Relaxed structures: amorphous La0.5Si0.5O1.27N0.32 on GaN

The learned potential PET-MAD made the insulator by melting and quenching. DFT then relaxed each cell, the stacks only partly.

A periodic stack with two interfaces, and hydrogen caps where the channel is cut (Ga120H18La21N135O60Si21), relaxed in r2SCAN:
375
Lattice="9.5674 5.5237 0 -9.5674 5.5237 0 0 0 46.7774" pbc="T T T"
Ga -9.521 5.521 0.029
Ga -3.059 5.569 0.049
Ga 6.424 5.494 0.059
Ga -4.788 2.823 0.242
Ga -0.232 5.601 0.174
N 1.531 4.687 0.496
N 0.022 1.849 0.594
N -3.175 1.855 0.564
N -7.926 4.585 0.572
N 4.794 4.636 0.65
N -4.705 4.661 0.622
N -6.381 7.348 0.603
N -3.221 7.414 0.667
N -0.051 7.405 0.707
N 3.19 7.43 0.685
N -1.556 10.126 0.684
N -1.622 4.521 0.815
Ga -7.957 4.603 2.538
Ga 1.586 4.605 2.531
Ga -6.377 7.358 2.534
Ga -3.174 1.84 2.593
Ga 0.011 1.845 2.558
Ga -4.779 4.635 2.591
Ga 4.785 4.596 2.584
Ga -3.198 7.382 2.587
Ga -0.009 7.381 2.628
Ga 3.176 7.368 2.624
Ga -1.583 10.121 2.604
Ga -1.603 4.591 2.687
N 0 0 3.237
N -4.784 2.762 3.237
N -1.595 2.762 3.237
N 1.595 2.762 3.237
N 4.784 2.762 3.237
N -6.378 5.524 3.237
N -3.189 5.524 3.237
N 0 5.524 3.237
N 3.189 5.524 3.237
N 6.378 5.524 3.237
N -1.595 8.286 3.237
N 1.595 8.286 3.237
Ga 0 0 5.194
Ga -4.784 2.762 5.194
Ga -1.595 2.762 5.194
Ga 1.595 2.762 5.194
Ga 4.784 2.762 5.194
Ga -6.378 5.524 5.194
Ga -3.189 5.524 5.194
Ga 0 5.524 5.194
Ga 3.189 5.524 5.194
Ga 6.378 5.524 5.194
Ga -1.595 8.286 5.194
Ga 1.595 8.286 5.194
N -3.189 1.841 5.835
N 0 1.841 5.835
N 3.189 1.841 5.835
N -7.973 4.603 5.835
N -4.784 4.603 5.835
N -1.595 4.603 5.835
N 1.595 4.603 5.835
N 4.784 4.603 5.835
N 7.973 4.603 5.835
N -3.189 7.365 5.835
N 0 7.365 5.835
N 3.189 7.365 5.835
Ga -3.189 1.841 7.792
Ga 0 1.841 7.792
Ga 3.189 1.841 7.792
Ga -7.973 4.603 7.792
Ga -4.784 4.603 7.792
Ga -1.595 4.603 7.792
Ga 1.595 4.603 7.792
Ga 4.784 4.603 7.792
Ga 7.973 4.603 7.792
Ga -3.189 7.365 7.792
Ga 0 7.365 7.792
Ga 3.189 7.365 7.792
N 0 0 8.432
N -4.784 2.762 8.432
N -1.595 2.762 8.432
N 1.595 2.762 8.432
N 4.784 2.762 8.432
N -6.378 5.524 8.432
N -3.189 5.524 8.432
N 0 5.524 8.432
N 3.189 5.524 8.432
N 6.378 5.524 8.432
N -1.595 8.286 8.432
N 1.595 8.286 8.432
Ga 0 0 10.389
Ga -4.784 2.762 10.389
Ga -1.595 2.762 10.389
Ga 1.595 2.762 10.389
Ga 4.784 2.762 10.389
Ga -6.378 5.524 10.389
Ga -3.189 5.524 10.389
Ga 0 5.524 10.389
Ga 3.189 5.524 10.389
Ga 6.378 5.524 10.389
Ga -1.595 8.286 10.389
Ga 1.595 8.286 10.389
N -3.189 1.841 11.029
N 0 1.841 11.029
N 3.189 1.841 11.029
N -7.973 4.603 11.029
N -4.784 4.603 11.029
N -1.595 4.603 11.029
N 1.595 4.603 11.029
N 4.784 4.603 11.029
N 7.973 4.603 11.029
N -3.189 7.365 11.029
N 0 7.365 11.029
N 3.189 7.365 11.029
H -3.189 1.841 12.049
H 0 1.841 12.049
H 3.189 1.841 12.049
H -7.973 4.603 12.049
H -1.595 4.603 12.049
H 4.784 4.603 12.049
H -3.189 7.365 12.049
H 0 7.365 12.049
H 3.189 7.365 12.049
H -3.189 1.841 16.009
H 0 1.841 16.009
H 3.189 1.841 16.009
H -7.973 4.603 16.009
H -1.595 4.603 16.009
H 4.784 4.603 16.009
H -3.189 7.365 16.009
H 0 7.365 16.009
H 3.189 7.365 16.009
N -3.189 1.841 17.029
N 0 1.841 17.029
N 3.189 1.841 17.029
N -7.973 4.603 17.029
N -4.784 4.603 17.029
N -1.595 4.603 17.029
N 1.595 4.603 17.029
N 4.784 4.603 17.029
N 7.973 4.603 17.029
N -3.189 7.365 17.029
N 0 7.365 17.029
N 3.189 7.365 17.029
Ga 0 0 17.669
Ga -4.784 2.762 17.669
Ga -1.595 2.762 17.669
Ga 1.595 2.762 17.669
Ga 4.784 2.762 17.669
Ga -6.378 5.524 17.669
Ga -3.189 5.524 17.669
Ga 0 5.524 17.669
Ga 3.189 5.524 17.669
Ga 6.378 5.524 17.669
Ga -1.595 8.286 17.669
Ga 1.595 8.286 17.669
N 0 0 19.626
N -4.784 2.762 19.626
N -1.595 2.762 19.626
N 1.595 2.762 19.626
N 4.784 2.762 19.626
N -6.378 5.524 19.626
N -3.189 5.524 19.626
N 0 5.524 19.626
N 3.189 5.524 19.626
N 6.378 5.524 19.626
N -1.595 8.286 19.626
N 1.595 8.286 19.626
Ga -3.189 1.841 20.266
Ga 0 1.841 20.266
Ga 3.189 1.841 20.266
Ga -7.973 4.603 20.266
Ga -4.784 4.603 20.266
Ga -1.595 4.603 20.266
Ga 1.595 4.603 20.266
Ga 4.784 4.603 20.266
Ga 7.973 4.603 20.266
Ga -3.189 7.365 20.266
Ga 0 7.365 20.266
Ga 3.189 7.365 20.266
N -3.189 1.841 22.223
N 0 1.841 22.223
N 3.189 1.841 22.223
N -7.973 4.603 22.223
N -4.784 4.603 22.223
N -1.595 4.603 22.223
N 1.595 4.603 22.223
N 4.784 4.603 22.223
N 7.973 4.603 22.223
N -3.189 7.365 22.223
N 0 7.365 22.223
N 3.189 7.365 22.223
Ga 0 0 22.863
Ga -4.784 2.762 22.863
Ga -1.595 2.762 22.863
Ga 1.595 2.762 22.863
Ga 4.784 2.762 22.863
Ga -6.378 5.524 22.863
Ga -3.189 5.524 22.863
Ga 0 5.524 22.863
Ga 3.189 5.524 22.863
Ga 6.378 5.524 22.863
Ga -1.595 8.286 22.863
Ga 1.595 8.286 22.863
N 0 0 24.82
N -4.784 2.762 24.82
N -1.595 2.762 24.82
N 1.595 2.762 24.82
N 4.784 2.762 24.82
N -6.378 5.524 24.82
N -3.189 5.524 24.82
N 0 5.524 24.82
N 3.189 5.524 24.82
N 6.378 5.524 24.82
N -1.595 8.286 24.82
N 1.595 8.286 24.82
Ga 0.001 1.845 25.443
Ga 3.195 1.876 25.415
Ga -4.742 4.592 25.432
Ga 7.953 4.592 25.428
Ga 6.379 7.353 25.418
Ga 1.574 10.105 25.413
Ga -1.583 4.624 25.496
Ga 1.595 4.615 25.514
Ga 4.773 4.604 25.513
Ga 0.009 7.343 25.516
Ga -3.201 7.362 25.502
Ga 3.173 7.357 25.483
N 6.361 7.332 27.324
N -1.643 10.071 27.349
N -0.015 1.82 27.393
N -4.734 4.597 27.444
N -1.575 4.621 27.439
N -6.364 7.369 27.364
N 3.156 7.372 27.426
N 1.587 10.123 27.381
N 1.628 4.582 27.461
N 4.758 4.591 27.479
N -3.23 7.339 27.46
N 0.024 7.302 27.475
Ga -6.356 5.518 27.598
Ga -1.617 2.763 27.911
Ga 9.493 5.492 27.916
Ga 1.587 2.737 28.047
Ga 6.372 5.492 28.033
Ga -1.611 8.217 27.99
Ga 4.772 8.249 27.951
Ga 4.756 2.754 28.18
Ga -3.128 5.524 28.227
Ga 3.189 5.554 28.195
Ga 1.6 8.266 28.197
Ga 0.046 5.447 28.272
O -1.964 2.681 29.715
O -0.219 10.65 29.722
O 1.756 2.375 29.817
O 4.931 8.089 29.791
O 6.431 5.806 29.863
O -1.476 8.274 29.855
O 0.17 4.995 30.047
O -2.976 5.615 30.047
O 3.133 5.767 30.017
O -4.97 8.175 30
N 1.459 8.6 30.056
Si 6.319 7.365 30.28
Si -0.137 9.095 30.301
La -7.754 5.89 30.826
La 2.452 4.063 31.335
La -1.391 4.158 31.51
La -3.561 7.308 31.493
La 3.294 7.731 31.666
O -0.19 1.411 31.866
O -3.196 2.008 31.873
O -0.424 9.418 31.895
N -5.838 4.755 32.271
La 7.535 5.695 32.736
O 5.593 3.953 32.802
N 2.274 1.626 32.87
O 0.485 3.65 32.952
O 3.48 5.6 33.103
O -1.586 7.389 33.145
O 1.146 7.687 33.06
Si 0.617 2.036 33.181
O -3.061 4.794 33.177
Si -0.303 8.356 33.172
Si -6.448 5.831 33.517
Si -4.617 4.371 33.56
Si 4.684 4.776 33.9
N 4.557 8.373 34.207
O -7.568 4.948 34.424
O 5.835 5.935 34.418
O -0.46 9.506 34.362
N -0.16 1.2 34.475
N -5.063 5.837 34.511
Si 0.48 10.752 34.947
O 4.118 3.901 35.119
La -2.686 6.393 35.182
La 2.171 7.209 35.172
Si 5.317 7.308 35.325
O -0.416 7.234 36.078
O -3.058 2.364 36.248
O 4.134 6.532 36.164
O 1.306 5.32 36.461
O 0.613 10.684 36.543
O -1.46 4.933 36.666
La -6.395 6.081 36.786
La -0.814 1.702 36.994
Si -0.147 5.854 36.98
O -4.065 7.011 36.981
La 3.351 4.402 37.243
O 2.126 8.323 37.151
N 1.569 2.2 37.637
O 7.88 4.961 37.729
La -0.052 8.815 38.037
N -5.54 4.41 38.26
O -0.074 6.421 38.506
Si 3.055 8.571 38.477
La -3.163 4.165 38.571
Si -4 7.454 38.578
N 5.586 3.64 38.756
Si 6.816 4.766 38.937
O -0.582 3.234 39
O 3.838 7.203 38.955
Si 1.037 2.871 39.121
O -5.537 7.192 39.129
O 6.297 6.293 39.154
O -2.974 6.403 39.279
O 1.898 4.262 39.476
O 1.852 8.957 39.58
Si 5.08 6.963 40.05
O -1.718 9.729 40.173
La -6.731 5.518 40.298
O 1.32 1.932 40.48
N -3.88 2.908 40.599
La -0.057 5.694 40.746
La 3.784 3.495 40.847
O 4.576 5.804 41.052
Si -1.985 9.042 41.652
O -1.373 7.558 41.808
N -5.301 4.793 42.043
Si -4.223 3.522 42.133
O -3.554 8.957 42.066
O 1.413 6.423 42.227
O -7.77 5.083 42.645
O -0.343 4.09 42.68
N -6.154 7.206 42.723
O -1.335 10.107 42.772
La 0.553 1.503 42.913
O -1.745 1.858 42.875
O 3.177 4.209 43.015
O -2.936 4.257 42.96
O 4.733 7.904 43.142
Si -6.214 5.587 43.242
La 2.368 8.33 43.199
Si -1.647 3.363 43.413
La 5.137 5.613 43.397
La -3.233 6.921 43.656
Si 3.341 2.833 43.987
La 1.262 5.192 44.168
Si -1.406 10.145 44.414
N 1.807 2.802 44.764
N 4.816 2.867 44.831
N -5.946 5.079 44.804
O -1.606 8.623 44.919
O -0.08 10.927 44.927
O -1.286 3.31 44.997
O 6.874 5.468 45.001
O 3.47 5.93 44.989
O 1.31 7.65 45.029
O -1.877 6.014 45.406
Ga 1.627 2.743 46.624
Ga -6.32 5.521 46.552
Ga -1.55 2.793 46.742
Ga 4.762 2.786 46.685
Ga 1.55 8.249 46.732
Ga 3.247 5.61 46.766
Ga -1.626 8.267 46.758

A periodic stack with two interfaces, and hydrogen caps where the channel is cut (Ga120H18La21N135O60Si21), relaxed in r2SCAN:
375
Lattice="9.5674 5.5237 0 -9.5674 5.5237 0 0 0 46.9854" pbc="T T T"
Ga 1.543 2.788 0.022
Ga 6.36 5.446 0.034
Ga -3.192 5.455 0.024
Ga 4.734 2.738 0.128
Ga 3.196 5.521 0.147
Ga 0 11.042 0.2
N -7.928 4.622 0.634
N -4.793 4.572 0.619
N -3.221 7.332 0.609
N 6.37 7.308 0.602
N -0.001 7.356 0.608
N 3.179 7.381 0.621
N -1.606 10.047 0.63
N -0.012 1.845 0.719
N 3.132 1.853 0.668
N -1.594 4.556 0.672
N 1.586 4.621 0.676
N 4.774 4.566 0.728
Ga 3.173 1.841 2.612
Ga -0.004 1.854 2.63
Ga -7.956 4.6 2.592
Ga -4.784 4.595 2.575
Ga -1.591 4.594 2.597
Ga 1.586 4.607 2.61
Ga 4.784 4.601 2.647
Ga -3.186 7.36 2.583
Ga 0.002 7.365 2.561
Ga 3.189 7.38 2.574
Ga 6.376 7.363 2.566
Ga -1.605 10.106 2.595
N 0 0 3.237
N -4.784 2.762 3.237
N -1.595 2.762 3.237
N 1.595 2.762 3.237
N 4.784 2.762 3.237
N -6.378 5.524 3.237
N -3.189 5.524 3.237
N 0 5.524 3.237
N 3.189 5.524 3.237
N 6.378 5.524 3.237
N -1.595 8.286 3.237
N 1.595 8.286 3.237
Ga 0 0 5.194
Ga -4.784 2.762 5.194
Ga -1.595 2.762 5.194
Ga 1.595 2.762 5.194
Ga 4.784 2.762 5.194
Ga -6.378 5.524 5.194
Ga -3.189 5.524 5.194
Ga 0 5.524 5.194
Ga 3.189 5.524 5.194
Ga 6.378 5.524 5.194
Ga -1.595 8.286 5.194
Ga 1.595 8.286 5.194
N -3.189 1.841 5.835
N 0 1.841 5.835
N 3.189 1.841 5.835
N -7.973 4.603 5.835
N -4.784 4.603 5.835
N -1.595 4.603 5.835
N 1.595 4.603 5.835
N 4.784 4.603 5.835
N 7.973 4.603 5.835
N -3.189 7.365 5.835
N 0 7.365 5.835
N 3.189 7.365 5.835
Ga -3.189 1.841 7.792
Ga 0 1.841 7.792
Ga 3.189 1.841 7.792
Ga -7.973 4.603 7.792
Ga -4.784 4.603 7.792
Ga -1.595 4.603 7.792
Ga 1.595 4.603 7.792
Ga 4.784 4.603 7.792
Ga 7.973 4.603 7.792
Ga -3.189 7.365 7.792
Ga 0 7.365 7.792
Ga 3.189 7.365 7.792
N 0 0 8.432
N -4.784 2.762 8.432
N -1.595 2.762 8.432
N 1.595 2.762 8.432
N 4.784 2.762 8.432
N -6.378 5.524 8.432
N -3.189 5.524 8.432
N 0 5.524 8.432
N 3.189 5.524 8.432
N 6.378 5.524 8.432
N -1.595 8.286 8.432
N 1.595 8.286 8.432
Ga 0 0 10.389
Ga -4.784 2.762 10.389
Ga -1.595 2.762 10.389
Ga 1.595 2.762 10.389
Ga 4.784 2.762 10.389
Ga -6.378 5.524 10.389
Ga -3.189 5.524 10.389
Ga 0 5.524 10.389
Ga 3.189 5.524 10.389
Ga 6.378 5.524 10.389
Ga -1.595 8.286 10.389
Ga 1.595 8.286 10.389
N -3.189 1.841 11.029
N 0 1.841 11.029
N 3.189 1.841 11.029
N -7.973 4.603 11.029
N -4.784 4.603 11.029
N -1.595 4.603 11.029
N 1.595 4.603 11.029
N 4.784 4.603 11.029
N 7.973 4.603 11.029
N -3.189 7.365 11.029
N 0 7.365 11.029
N 3.189 7.365 11.029
H -3.189 1.841 12.049
H 0 1.841 12.049
H 3.189 1.841 12.049
H -7.973 4.603 12.049
H -1.595 4.603 12.049
H 4.784 4.603 12.049
H -3.189 7.365 12.049
H 0 7.365 12.049
H 3.189 7.365 12.049
H -3.189 1.841 16.009
H 0 1.841 16.009
H 3.189 1.841 16.009
H -7.973 4.603 16.009
H -1.595 4.603 16.009
H 4.784 4.603 16.009
H -3.189 7.365 16.009
H 0 7.365 16.009
H 3.189 7.365 16.009
N -3.189 1.841 17.029
N 0 1.841 17.029
N 3.189 1.841 17.029
N -7.973 4.603 17.029
N -4.784 4.603 17.029
N -1.595 4.603 17.029
N 1.595 4.603 17.029
N 4.784 4.603 17.029
N 7.973 4.603 17.029
N -3.189 7.365 17.029
N 0 7.365 17.029
N 3.189 7.365 17.029
Ga 0 0 17.669
Ga -4.784 2.762 17.669
Ga -1.595 2.762 17.669
Ga 1.595 2.762 17.669
Ga 4.784 2.762 17.669
Ga -6.378 5.524 17.669
Ga -3.189 5.524 17.669
Ga 0 5.524 17.669
Ga 3.189 5.524 17.669
Ga 6.378 5.524 17.669
Ga -1.595 8.286 17.669
Ga 1.595 8.286 17.669
N 0 0 19.626
N -4.784 2.762 19.626
N -1.595 2.762 19.626
N 1.595 2.762 19.626
N 4.784 2.762 19.626
N -6.378 5.524 19.626
N -3.189 5.524 19.626
N 0 5.524 19.626
N 3.189 5.524 19.626
N 6.378 5.524 19.626
N -1.595 8.286 19.626
N 1.595 8.286 19.626
Ga -3.189 1.841 20.266
Ga 0 1.841 20.266
Ga 3.189 1.841 20.266
Ga -7.973 4.603 20.266
Ga -4.784 4.603 20.266
Ga -1.595 4.603 20.266
Ga 1.595 4.603 20.266
Ga 4.784 4.603 20.266
Ga 7.973 4.603 20.266
Ga -3.189 7.365 20.266
Ga 0 7.365 20.266
Ga 3.189 7.365 20.266
N -3.189 1.841 22.223
N 0 1.841 22.223
N 3.189 1.841 22.223
N -7.973 4.603 22.223
N -4.784 4.603 22.223
N -1.595 4.603 22.223
N 1.595 4.603 22.223
N 4.784 4.603 22.223
N 7.973 4.603 22.223
N -3.189 7.365 22.223
N 0 7.365 22.223
N 3.189 7.365 22.223
Ga 0 0 22.863
Ga -4.784 2.762 22.863
Ga -1.595 2.762 22.863
Ga 1.595 2.762 22.863
Ga 4.784 2.762 22.863
Ga -6.378 5.524 22.863
Ga -3.189 5.524 22.863
Ga 0 5.524 22.863
Ga 3.189 5.524 22.863
Ga 6.378 5.524 22.863
Ga -1.595 8.286 22.863
Ga 1.595 8.286 22.863
N 0 0 24.82
N -4.784 2.762 24.82
N -1.595 2.762 24.82
N 1.595 2.762 24.82
N 4.784 2.762 24.82
N -6.378 5.524 24.82
N -3.189 5.524 24.82
N 0 5.524 24.82
N 3.189 5.524 24.82
N 6.378 5.524 24.82
N -1.595 8.286 24.82
N 1.595 8.286 24.82
Ga 3.188 1.854 25.401
Ga -4.768 4.614 25.445
Ga 1.582 4.603 25.439
Ga 4.79 4.607 25.407
Ga 3.186 7.377 25.442
Ga -3.188 1.85 25.481
Ga -0.005 1.852 25.474
Ga -1.596 4.611 25.522
Ga 7.976 4.604 25.516
Ga -3.185 7.35 25.479
Ga 0.01 7.357 25.476
Ga 1.59 10.114 25.48
N 3.215 1.888 27.312
N 4.807 4.618 27.321
N -3.214 1.892 27.44
N -0.004 1.895 27.402
N 1.58 4.622 27.351
N -4.758 4.665 27.365
N -3.188 7.348 27.447
N 0.039 7.344 27.42
N 3.192 7.393 27.374
N -1.596 4.641 27.508
N -1.568 10.139 27.511
N 1.624 10.1 27.476
Ga 4.806 2.801 27.899
Ga 3.199 5.525 27.892
Ga -6.36 5.59 27.877
Ga -4.829 2.84 27.992
Ga 1.621 2.8 28.034
Ga 0.07 0.086 28.1
Ga -1.605 2.783 28.132
Ga 0.025 5.509 28.113
Ga 6.351 5.568 28.072
Ga -1.566 8.221 28.064
Ga 1.614 8.234 28.123
Ga -3.192 5.527 28.256
N 1.913 2.689 29.842
O -5.193 3.311 29.787
N 3.215 5.485 29.77
O -6.025 6 29.758
O 0.24 0.23 29.901
O 4.597 3.079 29.909
N 6.031 5.51 29.934
O -1.486 7.897 29.86
O -1.703 2.71 29.964
O 0.383 5.4 30.004
O 1.634 7.706 30
N -3.449 5.387 30.156
Si 3.295 2.058 30.438
Si 4.603 4.76 30.389
Si 1.799 6.099 30.417
Si -4.991 4.818 30.461
La -1.414 10.017 30.824
La 0.181 2.357 31.3
La -3.465 2.044 31.379
La -2.169 6.618 31.714
O -5.613 4.622 31.937
O 4.486 4.962 32.038
O -6.144 7.458 32.014
O 2.048 6.09 32.079
O -2.811 8.732 32.227
La 1.957 8.661 32.327
N -1.696 1.024 32.494
N 0.096 9.822 32.884
Si 3.482 5.9 33.005
N 4.182 7.429 33.161
O 0.985 3.139 33.444
Si 8.676 5.502 33.552
O -1.534 5.264 33.758
La -5.926 6.103 33.847
La 5.692 3.66 33.999
N -3.769 6.797 34.066
O -3.878 4.075 34.214
O 3.229 5.022 34.301
O 0.888 7.469 34.34
O 0.29 0.754 34.482
Si 4.505 8.441 34.503
Si -2.921 5.436 34.597
O 7.612 4.971 34.728
Si 0.9 2.241 34.781
O -6.43 3.838 34.769
La 0.731 5.25 34.822
O 2.364 1.992 35.459
La 0.751 9.234 35.61
O -0.156 2.995 35.742
O 5.101 7.629 35.774
La -2.024 1.61 36.088
O -2.613 5.473 36.2
O 9.109 5.549 36.961
O 1.401 5.1 37.118
O 1.856 7.849 37.328
La 2.678 2.807 37.808
Si -3.138 5.607 37.778
La 4.354 8.048 38.028
Si 1.753 6.361 38.083
N -4.447 6.796 38.061
O -0.817 2.308 38.309
N -3.175 3.974 38.299
Si -0.138 0.749 38.366
O 1.442 1.02 38.577
O -2.043 6.619 38.613
O -2.952 9.335 38.554
O 3.27 6.014 38.659
N 6.401 6.769 38.744
Si -3.276 7.742 38.947
Si -2.285 2.747 39.093
O 0.768 6.635 39.324
Si 6.996 5.26 39.458
N 8.705 5.429 39.64
O 2.982 3.025 40.026
O 3.363 8.955 40.011
La 0.786 9.098 40.099
O -3.574 7.651 40.544
O -1.774 3.198 40.573
O 6.254 4.933 40.861
La 3.807 5.141 40.881
La -0.542 5.68 41.001
La -5.68 6.512 40.975
La 0.237 1.847 41.292
O -7.906 5.517 41.304
O -0.71 8.055 41.377
Si 3.56 8.683 41.596
O 1.679 5.602 41.855
O 4.378 7.371 42.058
O 2.053 8.534 42.243
O -5.303 4.455 42.304
La -2.616 8.715 42.435
N -0.834 0.517 42.881
O -0.151 3.618 42.895
O -1.829 6.064 42.951
O 2.628 1.691 43.107
O 4.609 4.463 43.068
O -4.408 7.098 43.133
La -3.452 3.455 43.442
La -7.94 4.949 43.601
La 2.092 6.66 43.744
Si -5.669 7.182 44.11
Si -0.948 1.068 44.39
Si -0.026 3.691 44.49
Si -1.658 6.166 44.536
Si 4.685 4.536 44.637
N -1.379 2.592 45.042
N -0.189 5.347 45.049
O -4.656 2.737 45.068
O -6.08 5.95 45.146
O -1.676 7.723 45.067
O 1.578 8.501 45.101
O 4.352 2.942 45.197
O 1.288 3.049 45.203
O 6.143 4.974 45.215
O -2.935 5.33 45.178
O 3.484 5.422 45.288
O -0.111 0.093 45.363
Ga -1.605 8.215 46.886
Ga 1.584 8.316 46.912
Ga 4.779 8.254 46.867
Ga -1.602 2.718 46.974
Ga -0.006 5.5 46.97
Ga -6.334 5.561 46.974
